Relaxed structures from a DFT study of a proton bound to O at the 180° domain wall on (010) in polar orthorhombic (Pca21) HfO2

They can include metastable forms and reference structures, such as a clean host or a free molecule. Learned potentials proposed many of the starting structures, and made any amorphous part.

The defect with the wall at one place (HHf72O144, charge +1), relaxed in r2SCAN+rVV10:
217
Lattice="5.0433 5.2312 0 -5.0433 5.2312 0 -0.0006 0.0002 45.3435" pbc="T T T"
O -1.248 1.552 0
O -3.769 6.305 -0.002
O 1.275 6.305 -0.002
O -1.248 6.783 0
Hf 0.084 2.529 1.225
Hf -2.439 5.325 1.225
Hf 2.604 5.326 1.225
Hf 0.084 7.76 1.225
O 1.805 1.89 2.235
O -0.716 5.961 2.235
O 4.327 5.961 2.235
O 1.805 7.121 2.235
O -0.802 3.384 2.821
O -3.323 4.466 2.82
O 1.72 4.466 2.82
O -0.802 8.615 2.821
Hf -2.521 2.768 3.887
Hf 2.523 2.768 3.887
Hf 0.001 5.081 3.886
Hf 0.001 10.313 3.886
O -1.242 1.415 4.867
O -3.763 6.433 4.867
O 1.28 6.433 4.867
O -1.242 6.646 4.867
O 1.277 3.827 5.24
O -1.245 4.021 5.24
O 3.799 4.021 5.24
O 1.277 9.058 5.24
Hf 0.018 2.452 6.228
Hf -2.503 5.394 6.228
Hf 2.54 5.395 6.228
Hf 0.019 7.683 6.228
O 1.834 1.919 7.216
O -0.687 5.927 7.216
O 4.356 5.927 7.216
O 1.834 7.15 7.216
O -0.684 3.312 7.919
O -3.205 4.533 7.919
O 1.838 4.533 7.919
O -0.684 8.543 7.919
Hf -2.497 2.777 8.903
Hf 2.546 2.777 8.903
Hf 0.024 5.067 8.903
Hf 0.024 10.298 8.903
O -1.237 1.403 9.895
O -3.758 6.439 9.895
O 1.285 6.439 9.895
O -1.237 6.634 9.895
O 1.29 3.814 10.268
O -1.231 4.028 10.268
O 3.812 4.028 10.268
O 1.29 9.046 10.268
Hf 0.014 2.461 11.245
Hf -2.508 5.38 11.245
Hf 2.535 5.38 11.245
Hf 0.013 7.692 11.245
O 1.731 1.844 12.318
O -0.79 5.997 12.318
O 4.253 5.997 12.318
O 1.731 7.075 12.318
O -0.695 3.343 12.898
O -3.216 4.498 12.899
O 1.827 4.498 12.899
O -0.695 8.574 12.898
Hf -2.412 2.7 13.905
Hf -4.935 5.137 13.906
Hf 0.108 5.137 13.906
Hf -2.411 7.931 13.905
O -1.254 1.457 15.148
O 1.306 3.678 15.134
O -1.215 4.155 15.137
O 3.828 4.155 15.137
O -1.254 6.689 15.148
O 1.306 8.909 15.135
O -3.775 6.375 15.152
O 1.268 6.375 15.151
Hf -0.041 2.697 16.332
Hf -2.564 5.133 16.332
Hf 2.479 5.133 16.332
Hf -0.041 7.928 16.332
O -1.769 3.329 17.37
O -4.29 4.497 17.37
O 0.753 4.497 17.37
O -1.769 8.56 17.369
O 0.802 1.858 17.976
O -1.719 5.968 17.977
O 3.325 5.968 17.976
O 0.802 7.089 17.977
Hf 0.025 0.142 18.998
Hf 0.025 5.372 19
Hf -2.495 7.684 18.998
Hf 2.547 7.683 18.998
O 1.284 3.812 20.007
O -1.238 4.011 20.009
O 3.805 4.013 20.006
O 1.284 9.043 20.008
O -1.259 1.393 20.388
O -3.781 6.432 20.387
O 1.263 6.43 20.386
O -1.26 6.622 20.389
Hf 0.015 2.765 21.338
Hf -2.512 5.056 21.337
Hf 2.537 5.056 21.34
Hf 0.013 7.999 21.34
O -1.814 8.525 22.346
O -1.803 3.302 22.354
O -4.335 4.526 22.351
O 0.717 4.52 22.352
O 0.7 1.916 23.072
O -1.827 5.899 23.074
O 3.227 5.902 23.072
O 0.704 7.145 23.064
Hf 0.016 0.161 24.026
Hf 0.002 5.385 24.009
Hf -2.516 7.667 24.017
Hf 2.54 7.664 24.015
O 1.277 3.824 25.024
O -1.226 3.981 25.032
O 3.801 3.986 25.004
O 1.292 9.063 25
O -1.265 1.379 25.433
O 1.252 6.442 25.409
O -3.786 6.457 25.447
O -1.265 6.614 25.419
Hf 2.513 5.053 26.317
Hf 0.024 7.995 26.331
Hf 0.008 2.776 26.388
Hf -2.5 5.058 26.352
O -4.366 4.543 27.305
O -1.824 3.304 27.378
O 0.692 4.518 27.366
O -1.789 8.57 27.372
O -1.85 5.93 28.08
O 3.15 5.916 28.075
O 0.688 7.179 28.091
O 0.683 1.887 28.202
Hf 4.916 5.328 28.938
Hf -2.505 7.705 29.011
Hf 0.011 5.422 29.065
Hf 2.524 7.706 29.073
O 1.228 3.911 30.015
O -3.812 3.955 30
O -1.292 4.009 30.046
O 3.741 3.993 30.039
O -1.166 1.375 30.413
O -1.223 6.613 30.401
O 1.298 6.534 30.456
O 1.476 1.545 30.832
Hf 2.495 5.088 31.404
H -2.905 7.3 31.397
Hf -0.023 8.026 31.408
Hf -0.082 2.875 31.463
Hf -2.535 4.986 31.453
O 3.062 3.223 32.316
O -1.936 3.274 32.389
O 0.608 4.614 32.371
O 0.609 9.81 32.358
O -1.917 5.923 33.124
O 3.138 5.905 33.12
O 0.608 7.194 33.126
O 0.546 2.002 33.2
Hf -0.045 0.193 34.115
Hf -0.055 5.425 34.131
Hf -2.586 7.693 34.151
Hf 2.467 7.669 34.157
O -1.319 4.008 35.047
O 3.723 4.007 35.033
O 1.204 3.871 35.064
O 1.205 9.088 35.054
O -1.303 1.381 35.48
O -3.816 6.474 35.476
O 1.22 6.475 35.468
O -1.3 6.625 35.468
Hf -0.046 2.798 36.458
Hf -2.566 5.069 36.458
Hf 2.479 5.068 36.46
Hf -0.046 8.032 36.457
O -1.878 3.309 37.406
O 3.166 3.311 37.403
O 0.644 4.556 37.411
O 0.643 9.788 37.407
O 0.655 1.935 38.131
O -1.866 5.934 38.13
O 3.175 5.931 38.136
O 0.656 7.165 38.127
Hf -0.037 0.175 39.138
Hf -0.037 5.406 39.137
Hf -2.559 7.692 39.137
Hf 2.485 7.691 39.138
O 1.217 3.838 40.092
O -1.304 4.027 40.09
O 3.739 4.026 40.09
O 1.217 9.07 40.091
O -1.285 1.418 40.474
O -3.806 6.448 40.471
O 1.236 6.448 40.471
O -1.286 6.65 40.472
Hf -0.017 2.777 41.478
Hf -2.539 5.088 41.477
Hf 2.505 5.088 41.477
Hf -0.017 8.008 41.477
O -1.758 3.373 42.502
O -4.28 4.492 42.501
O 0.764 4.492 42.502
O -1.758 8.604 42.502
O 0.716 1.902 43.108
O -1.805 5.962 43.108
O 3.238 5.962 43.108
O 0.716 7.133 43.109
Hf -0.076 0.098 44.143
Hf -0.076 5.33 44.143
Hf -2.596 7.762 44.143
Hf 2.447 7.762 44.143
O 1.242 3.774 45.332
O -1.28 4.084 45.329
O 3.764 4.084 45.329
O 1.242 9.005 45.332

The defect with the wall at one place (HHf72O144, charge +1), relaxed in r2SCAN+rVV10:
217
Lattice="5.0433 5.2312 0 -5.0433 5.2312 0 -0.0006 0.0002 45.3435" pbc="T T T"
O -1.327 1.561 -0.002
O 1.236 3.78 0.011
O -1.283 4.094 0.024
O 3.76 4.094 0.025
O -3.85 6.313 0.004
O 1.193 6.313 0.004
O -1.327 6.792 -0.002
O 1.236 9.012 0.01
Hf 0.022 2.543 1.195
Hf -2.495 5.34 1.196
Hf 2.547 5.34 1.198
Hf 0.021 7.774 1.195
O 1.755 1.915 2.235
O -0.768 5.976 2.236
O 4.275 5.976 2.238
O 1.755 7.147 2.234
O -0.81 3.385 2.843
O -3.332 4.506 2.844
O 1.711 4.507 2.844
O -0.809 8.615 2.845
Hf -2.555 2.792 3.861
Hf 2.489 2.788 3.863
Hf -0.034 5.102 3.864
Hf -0.031 10.332 3.863
O -1.288 1.432 4.874
O -3.809 6.458 4.873
O 1.234 6.464 4.872
O -1.288 6.662 4.875
O 1.256 3.853 5.253
O -1.266 4.042 5.252
O 3.778 4.043 5.254
O 1.257 9.082 5.258
Hf -0.013 2.476 6.202
Hf -2.536 5.416 6.211
Hf 2.51 5.424 6.195
Hf -0.015 7.706 6.205
O 1.819 1.95 7.207
O -0.706 5.946 7.214
O 4.329 5.952 7.222
O 1.81 7.175 7.223
O -0.695 3.323 7.93
O 1.831 4.574 7.932
O -0.693 8.56 7.936
O -3.217 4.569 7.953
Hf -2.525 2.803 8.893
Hf 2.511 2.826 8.876
Hf 0.016 5.081 8.874
Hf -0.017 10.316 8.888
O -3.798 6.503 9.846
O -1.272 1.415 9.905
O 1.248 6.489 9.896
O -1.27 6.646 9.86
O 1.27 3.863 10.295
O -1.241 4.031 10.268
O 3.785 4.032 10.292
O 1.272 9.116 10.327
Hf -2.496 5.458 11.096
Hf -0.001 2.467 11.249
Hf 2.516 5.424 11.237
Hf -0.013 7.699 11.244
O -0.706 5.931 12.226
O -3.199 7.142 12.225
O 4.336 5.938 12.263
O 1.811 7.214 12.255
O -0.698 3.297 12.963
O -3.144 4.625 12.979
O 1.842 4.561 12.961
O -0.683 8.557 12.965
H -2.828 5.355 13.54
Hf 2.496 2.797 13.937
Hf -0.007 5.053 13.93
Hf -2.519 2.71 13.987
Hf -0.13 10.292 13.993
O -1.281 1.372 14.932
O -3.788 6.402 14.862
O 1.25 6.422 14.921
O -1.284 6.611 14.879
O 1.22 3.81 15.298
O -1.302 4 15.291
O 3.723 3.99 15.329
O 1.215 9.045 15.255
Hf -0.019 2.439 16.318
Hf -2.545 5.375 16.315
Hf 2.471 5.375 16.335
Hf -0.034 7.658 16.29
O 1.798 1.91 17.244
O -0.724 5.898 17.25
O 4.318 5.899 17.257
O 1.791 7.146 17.258
O -0.752 3.295 17.967
O -3.273 4.511 17.968
O 1.761 4.507 17.982
O -0.75 8.52 17.968
Hf -2.577 2.76 18.994
Hf 2.472 2.758 18.992
Hf -0.058 5.045 18.996
Hf -0.055 10.27 18.986
O -1.302 1.371 19.92
O -3.822 6.432 19.916
O 1.22 6.431 19.922
O -1.301 6.602 19.922
O 1.198 3.82 20.327
O -1.324 3.983 20.324
O 3.719 3.981 20.323
O 1.199 9.051 20.325
Hf -0.052 2.424 21.32
Hf -2.576 5.38 21.321
Hf 2.47 5.379 21.321
Hf -0.051 7.656 21.323
O 1.777 1.907 22.274
O -0.746 5.898 22.275
O 4.299 5.896 22.274
O 1.777 7.139 22.275
O -0.755 3.291 22.99
O -3.278 4.515 22.991
O 1.767 4.516 22.991
O -0.755 8.523 22.991
Hf -2.576 2.76 23.999
Hf 2.466 2.76 23.999
Hf -0.054 5.049 23.999
Hf -0.055 10.28 24
O -1.305 1.386 24.956
O -3.827 6.425 24.956
O 1.216 6.425 24.956
O -1.305 6.617 24.956
O 1.199 3.805 25.335
O -1.323 4.007 25.335
O 3.72 4.007 25.335
O 1.199 9.036 25.335
Hf -0.067 2.447 26.341
Hf -2.588 5.367 26.339
Hf 2.455 5.367 26.339
Hf -0.067 7.678 26.34
O 1.675 1.85 27.368
O -0.848 5.965 27.368
O 4.196 5.965 27.368
O 1.675 7.082 27.368
O -0.791 3.324 27.973
O -3.314 4.492 27.971
O 1.729 4.492 27.971
O -0.791 8.555 27.973
Hf -2.52 2.693 29.006
Hf 2.523 2.693 29.006
Hf 0.004 5.129 29.005
Hf 0.004 10.36 29.005
O -1.313 1.454 30.199
O 1.181 3.676 30.208
O -1.342 4.152 30.204
O 3.701 4.152 30.204
O -3.834 6.374 30.192
O 1.209 6.374 30.192
O -1.313 6.685 30.199
O 1.181 8.907 30.208
Hf -0.149 2.699 31.432
Hf -2.668 5.136 31.431
Hf 2.376 5.135 31.431
Hf -0.149 7.93 31.432
O -1.867 3.341 32.443
O 3.176 3.341 32.443
O 0.654 4.5 32.441
O 0.653 9.731 32.441
O 0.743 1.847 33.028
O -1.78 5.993 33.028
O 3.263 5.993 33.028
O 0.743 7.079 33.028
Hf -0.057 0.15 34.092
Hf -0.057 5.381 34.092
Hf -2.579 7.693 34.094
Hf 2.464 7.693 34.094
O 1.189 3.816 35.075
O -1.332 4.028 35.075
O 3.711 4.028 35.075
O 1.19 9.047 35.075
O -1.33 1.404 35.448
O -3.852 6.44 35.448
O 1.191 6.44 35.448
O -1.33 6.635 35.448
Hf -0.068 2.778 36.435
Hf -2.589 5.069 36.435
Hf 2.454 5.069 36.435
Hf -0.068 8.009 36.435
O -1.88 3.314 37.424
O 3.163 3.314 37.424
O 0.641 4.534 37.424
O 0.641 9.766 37.424
O 0.641 1.921 38.127
O -1.881 5.929 38.127
O 3.162 5.929 38.127
O 0.641 7.152 38.127
Hf -0.065 0.166 39.11
Hf -0.065 5.397 39.11
Hf -2.587 7.686 39.11
Hf 2.456 7.686 39.11
O 1.2 3.829 40.103
O -1.322 4.024 40.104
O 3.721 4.024 40.104
O 1.2 9.061 40.103
O -1.328 1.419 40.476
O -3.85 6.434 40.476
O 1.193 6.434 40.476
O -1.328 6.65 40.476
Hf -0.048 2.771 41.451
Hf -2.57 5.085 41.453
Hf 2.474 5.085 41.453
Hf -0.048 8.002 41.451
O -1.762 3.389 42.526
O -4.285 4.466 42.526
O 0.758 4.466 42.526
O -1.762 8.621 42.526
O 0.668 1.89 43.105
O -1.855 5.964 43.109
O 3.188 5.964 43.109
O 0.668 7.121 43.105
Hf 2.384 2.533 44.111
Hf -0.132 5.331 44.114
Hf 4.911 5.331 44.115
Hf 2.384 7.764 44.111

The defect with the wall at one place (HHf72O144, charge +1), relaxed in r2SCAN+rVV10:
217
Lattice="5.0433 5.2312 0 -5.0433 5.2312 0 -0.0006 0.0002 45.3435" pbc="T T T"
O 1.266 3.771 0
O 1.266 9.002 0
Hf 0.075 2.524 1.2
Hf -2.45 5.32 1.199
Hf 2.593 5.32 1.199
Hf 0.075 7.755 1.2
O 1.798 1.885 2.228
O -0.723 5.951 2.226
O 4.321 5.951 2.226
O 1.798 7.116 2.228
O -0.785 3.365 2.825
O -3.305 4.471 2.825
O 1.738 4.471 2.825
O -0.785 8.596 2.825
Hf -2.518 2.761 3.865
Hf 2.525 2.761 3.865
Hf 0.003 5.074 3.863
Hf 0.003 10.305 3.863
O -1.249 1.405 4.864
O -3.77 6.428 4.864
O 1.273 6.428 4.864
O -1.249 6.636 4.864
O 1.285 3.818 5.239
O -1.236 4.014 5.239
O 3.807 4.014 5.239
O 1.285 9.049 5.239
Hf 0.017 2.445 6.206
Hf -2.504 5.385 6.207
Hf 2.539 5.385 6.207
Hf 0.018 7.676 6.206
O 1.828 1.905 7.216
O -0.693 5.924 7.215
O 4.351 5.923 7.215
O 1.829 7.136 7.215
O -0.677 3.3 7.916
O -3.198 4.527 7.917
O 1.845 4.527 7.917
O -0.677 8.531 7.917
Hf -2.491 2.768 8.882
Hf 2.552 2.768 8.882
Hf 0.03 5.057 8.881
Hf 0.03 10.289 8.881
O -1.24 1.395 9.896
O -3.761 6.429 9.898
O 1.282 6.429 9.896
O -1.24 6.626 9.896
O 1.303 3.799 10.265
O -1.219 4.024 10.265
O 3.825 4.024 10.265
O 1.303 9.031 10.266
Hf 0.016 2.451 11.225
Hf -2.505 5.369 11.226
Hf 2.537 5.37 11.226
Hf 0.016 7.683 11.224
O 1.707 1.814 12.334
O -0.81 6.005 12.331
O 4.232 6.005 12.332
O 1.711 7.049 12.328
O -0.69 3.341 12.888
O -3.207 4.48 12.893
O 1.833 4.48 12.889
O -0.688 8.574 12.888
Hf -2.397 2.689 13.879
Hf -4.918 5.126 13.882
Hf 0.121 5.122 13.882
Hf -2.394 7.921 13.879
O 1.331 3.655 15.129
O -1.188 4.144 15.138
O 3.855 4.148 15.135
O 1.329 8.887 15.132
O -1.278 1.452 15.159
O -3.803 6.349 15.179
O 1.244 6.351 15.163
O -1.277 6.683 15.156
Hf -0.034 2.679 16.314
Hf -2.554 5.113 16.32
Hf 2.494 5.127 16.308
Hf -0.032 7.91 16.311
O -1.751 3.321 17.382
O -4.269 4.469 17.387
O 0.783 4.464 17.368
O -1.748 8.562 17.382
O 0.784 1.843 17.989
O -1.728 5.965 17.965
O 3.311 5.959 17.978
O 0.798 7.074 17.965
Hf -0.003 0.119 18.977
Hf 0.023 5.35 18.954
Hf -2.53 7.694 18.971
Hf 2.527 7.678 19
O 1.26 3.783 20.022
O -1.242 4.013 19.989
O 3.784 4.024 20.03
O 1.267 9.017 20.064
O -1.289 1.397 20.407
O -3.829 6.381 20.432
O 1.221 6.403 20.364
O -1.293 6.616 20.353
Hf -2.437 5.067 21.314
Hf -0.05 7.931 21.32
Hf -0.022 2.788 21.37
Hf 2.482 5.059 21.376
H -4.779 5.337 21.758
O -1.875 3.331 22.349
O -1.861 8.531 22.349
O 0.585 9.849 22.331
O 0.644 4.555 22.352
O -1.845 5.944 23.039
O 0.679 7.206 23.046
O 0.645 1.907 23.08
O 3.196 5.936 23.075
Hf -0.034 5.421 24.067
Hf -2.561 7.699 24.055
Hf 2.494 7.698 24.06
Hf -0.066 0.226 24.208
O 1.211 3.861 25.013
O -1.305 4.031 25.016
O 3.722 4.031 25.039
O 1.208 9.114 24.978
O -1.295 1.412 25.446
O 1.23 6.489 25.411
O -1.294 6.644 25.403
O -3.811 6.503 25.462
Hf -0.034 2.826 26.428
Hf -2.549 5.082 26.415
Hf 2.461 5.077 26.429
Hf -0.042 8.034 26.41
O -4.401 4.572 27.348
O -1.881 3.321 27.364
O 3.164 3.315 27.371
O 0.638 4.576 27.369
O 0.652 1.951 28.105
O -1.858 5.946 28.09
O 3.178 5.94 28.097
O 0.661 7.176 28.088
Hf -0.027 0.188 29.094
Hf -0.029 5.427 29.111
Hf -2.55 7.698 29.103
Hf 2.496 7.697 29.1
O 1.225 3.865 30.033
O -1.297 4.025 30.033
O 3.748 4.024 30.035
O 1.224 9.094 30.028
O -1.28 1.404 30.442
O -3.802 6.477 30.444
O 1.242 6.484 30.445
O -1.28 6.637 30.444
Hf -0.026 2.804 31.428
Hf -2.55 5.077 31.428
Hf 2.496 5.079 31.428
Hf -0.026 8.04 31.429
O -1.863 3.315 32.381
O 3.18 3.317 32.382
O -4.383 4.566 32.383
O 0.659 4.566 32.382
O 0.671 1.943 33.111
O -1.85 5.937 33.111
O 3.194 5.938 33.111
O 0.67 7.175 33.111
Hf -0.016 0.187 34.11
Hf -0.016 5.417 34.108
Hf -2.538 7.693 34.108
Hf 2.505 7.693 34.108
O 1.239 3.857 35.052
O -1.282 4.02 35.052
O 3.761 4.021 35.052
O 1.239 9.089 35.052
O -1.272 1.404 35.46
O -3.794 6.474 35.46
O 1.25 6.474 35.459
O -1.272 6.635 35.459
Hf -0.014 2.8 36.436
Hf -2.536 5.076 36.435
Hf 2.507 5.076 36.435
Hf -0.014 8.031 36.436
O -1.842 3.319 37.406
O -4.363 4.555 37.407
O 0.68 4.555 37.407
O -1.842 8.55 37.406
O 0.68 1.937 38.124
O -1.841 5.936 38.124
O 3.202 5.936 38.124
O 0.68 7.168 38.124
Hf -0.017 0.177 39.114
Hf -0.017 5.408 39.114
Hf -2.538 7.694 39.113
Hf 2.505 7.694 39.113
O 1.242 3.84 40.09
O -1.279 4.029 40.089
O 3.764 4.029 40.089
O 1.242 9.071 40.09
O -1.276 1.422 40.467
O -3.797 6.447 40.467
O 1.246 6.447 40.467
O -1.275 6.654 40.467
Hf -0.001 2.778 41.455
Hf -2.523 5.089 41.453
Hf 2.52 5.089 41.453
Hf -0.001 8.009 41.455
O -1.732 3.384 42.507
O -4.252 4.482 42.506
O 0.791 4.482 42.506
O -1.732 8.616 42.506
O 0.715 1.901 43.102
O -1.805 5.966 43.1
O 3.238 5.966 43.1
O 0.715 7.132 43.102
Hf -0.083 0.097 44.117
Hf -0.083 5.328 44.117
Hf -2.601 7.762 44.118
Hf 2.442 7.762 44.118
O -1.269 1.548 45.338
O -1.257 4.08 45.335
O 3.786 4.08 45.335
O -3.789 6.303 45.333
O 1.254 6.303 45.333
O -1.269 6.779 45.338

The defect with the wall at one place (HHf72O144, charge +1), relaxed in r2SCAN+rVV10:
217
Lattice="5.0433 5.2312 0 -5.0433 5.2312 0 -0.0006 0.0002 45.3435" pbc="T T T"
O -1.25 4.099 0.034
O 3.793 4.099 0.034
O -3.798 6.316 0.008
O 1.245 6.316 0.008
Hf 0.061 2.569 1.192
Hf -2.432 5.368 1.205
Hf 2.611 5.368 1.205
Hf 0.061 7.801 1.192
O -0.724 0.797 2.232
O 1.808 1.966 2.216
O -0.724 6.028 2.232
O 1.808 7.198 2.216
O -0.775 3.441 2.825
O -3.304 4.55 2.826
O 1.739 4.55 2.826
O -0.774 8.672 2.825
Hf -2.516 2.841 3.855
Hf 2.527 2.841 3.855
Hf 0.007 5.152 3.868
Hf 0.008 10.383 3.868
O -1.243 1.491 4.857
O -3.767 6.519 4.856
O 1.276 6.519 4.856
O -1.243 6.722 4.857
O -3.752 3.911 5.236
O 1.291 3.911 5.236
O -1.234 4.1 5.238
O 3.81 4.1 5.238
Hf 0.023 2.54 6.201
Hf -2.497 5.484 6.197
Hf 2.547 5.485 6.196
Hf 0.023 7.771 6.201
O -0.674 0.787 7.199
O 1.851 2.017 7.198
O -0.674 6.019 7.2
O 1.851 7.248 7.198
O -0.661 3.402 7.918
O -3.187 4.643 7.916
O 1.857 4.643 7.916
O -0.661 8.634 7.917
Hf -2.493 2.889 8.872
Hf 2.551 2.89 8.871
Hf 0.032 5.166 8.877
Hf 0.031 10.396 8.877
O 1.284 1.338 9.862
O -1.235 1.498 9.861
O 1.284 6.568 9.862
O -1.236 6.731 9.861
O -3.739 3.953 10.268
O 1.304 3.95 10.269
O -1.22 4.118 10.268
O 3.823 4.119 10.269
Hf 0.032 2.562 11.2
Hf -2.487 5.519 11.195
Hf 2.555 5.516 11.201
Hf 0.033 7.797 11.204
O -0.665 0.819 12.217
O 1.857 2.04 12.219
O -0.663 6.049 12.211
O 1.866 7.277 12.209
O -0.634 3.428 12.931
O -3.16 4.676 12.93
O 1.879 4.671 12.932
O -0.63 8.657 12.937
Hf -2.463 2.927 13.867
Hf 2.575 2.917 13.88
Hf -4.979 5.202 13.882
Hf 0.052 5.192 13.877
O -1.217 1.542 14.889
O -3.736 6.585 14.915
O 1.306 6.593 14.873
O -1.222 6.759 14.884
O -3.702 3.97 15.284
O 1.334 3.964 15.29
O -1.194 4.169 15.27
O 3.848 4.172 15.261
Hf 0.033 2.599 16.214
Hf 2.57 5.552 16.206
Hf 0.061 7.819 16.173
Hf -2.467 5.521 16.256
O -0.749 0.929 17.32
O 1.746 2.004 17.329
O -0.726 6.178 17.299
O 1.786 7.274 17.275
O -0.606 8.828 17.822
O -0.678 3.532 17.875
O 1.841 4.745 17.918
O -3.13 4.709 17.993
Hf 2.727 3.039 18.715
Hf -2.342 2.829 18.866
Hf -4.932 5.24 18.923
Hf 0.018 5.231 18.946
O -1.336 6.826 19.911
O -1.137 1.555 19.999
O 1.272 3.604 20.084
O 1.237 8.817 20.125
O -1.249 4.218 20.24
O 3.825 4.259 20.188
H -2.729 6.54 20.184
O 1.176 6.286 20.315
O -3.7 6.256 20.416
Hf -0.127 7.82 21.35
Hf -0.025 2.642 21.381
Hf 2.354 5.001 21.449
Hf -2.685 4.763 21.619
O -1.916 8.37 22.33
O -1.838 3.091 22.411
O 0.666 4.336 22.437
O 0.611 9.501 22.472
O 0.709 1.69 23.022
O -1.771 5.833 23.011
O 3.242 5.803 23.048
O 0.726 6.931 23.001
Hf -0.038 5.258 24.108
Hf 4.979 5.258 24.127
Hf 2.456 7.518 24.125
Hf -2.581 7.561 24.063
O 1.19 3.686 25.045
O -1.341 3.882 25.026
O 3.699 3.88 25.034
O 1.188 8.91 25.056
O -3.83 6.321 25.43
O 1.21 6.312 25.436
O -1.313 6.496 25.41
O 3.729 6.483 25.447
Hf -0.059 2.657 26.435
Hf -2.582 4.934 26.434
Hf -0.072 7.883 26.437
Hf 2.46 4.921 26.45
O -1.888 3.177 27.383
O 0.626 4.423 27.384
O -1.891 8.405 27.389
O 0.622 9.657 27.381
O 0.653 1.802 28.106
O -1.869 5.809 28.1
O 3.167 5.803 28.112
O 0.654 7.033 28.104
Hf -0.041 0.055 29.113
Hf -0.04 5.288 29.115
Hf -2.565 7.561 29.122
Hf 2.481 7.565 29.116
O 1.212 3.733 30.047
O -1.312 3.898 30.046
O 3.732 3.896 30.047
O 1.212 8.964 30.047
O -3.817 6.353 30.458
O 1.226 6.354 30.457
O -1.293 6.509 30.457
O 3.75 6.512 30.457
Hf -0.041 2.687 31.438
Hf -2.561 4.958 31.444
Hf 2.483 4.96 31.442
Hf -0.041 7.918 31.438
O -1.875 3.202 32.395
O 0.643 4.453 32.393
O -1.875 8.433 32.394
O 0.643 9.684 32.393
O 0.66 1.836 33.122
O -1.865 5.829 33.123
O 3.178 5.829 33.123
O 0.66 7.067 33.123
Hf -0.027 0.085 34.116
Hf -0.027 5.316 34.116
Hf -2.55 7.591 34.12
Hf 2.493 7.591 34.121
O 1.23 3.763 35.061
O -1.294 3.924 35.06
O 3.749 3.925 35.06
O 1.23 8.994 35.061
O -3.806 6.381 35.47
O 1.237 6.38 35.47
O -1.282 6.541 35.469
O 3.762 6.541 35.469
Hf -0.025 2.713 36.44
Hf -2.545 4.989 36.445
Hf 2.498 4.989 36.445
Hf -0.026 7.945 36.44
O -1.851 3.238 37.413
O 0.667 4.475 37.412
O -1.851 8.469 37.413
O 0.667 9.706 37.412
O 0.672 1.863 38.131
O -1.853 5.86 38.132
O 3.19 5.86 38.132
O 0.672 7.095 38.131
Hf -0.024 0.109 39.116
Hf -0.024 5.34 39.116
Hf -2.548 7.625 39.121
Hf 2.496 7.625 39.121
O 1.237 3.78 40.092
O -1.287 3.967 40.093
O 3.756 3.967 40.093
O 1.237 9.011 40.092
O -1.281 1.362 40.472
O -3.805 6.387 40.471
O 1.238 6.387 40.471
O -1.281 6.593 40.472
Hf -0.008 2.728 41.449
Hf -0.008 7.959 41.449
Hf -2.528 5.038 41.463
Hf 2.515 5.038 41.463
O -1.732 3.335 42.506
O -4.261 4.431 42.509
O 0.782 4.431 42.509
O -1.732 8.566 42.506
O 0.716 1.849 43.093
O -1.816 5.914 43.111
O 3.227 5.914 43.111
O 0.716 7.08 43.093
Hf -0.07 0.079 44.124
Hf 2.42 2.511 44.109
Hf -0.07 5.31 44.124
Hf 2.42 7.742 44.109
O -1.264 1.566 45.318
O 1.26 3.783 45.302
O -1.264 6.797 45.318
O 1.26 9.014 45.302
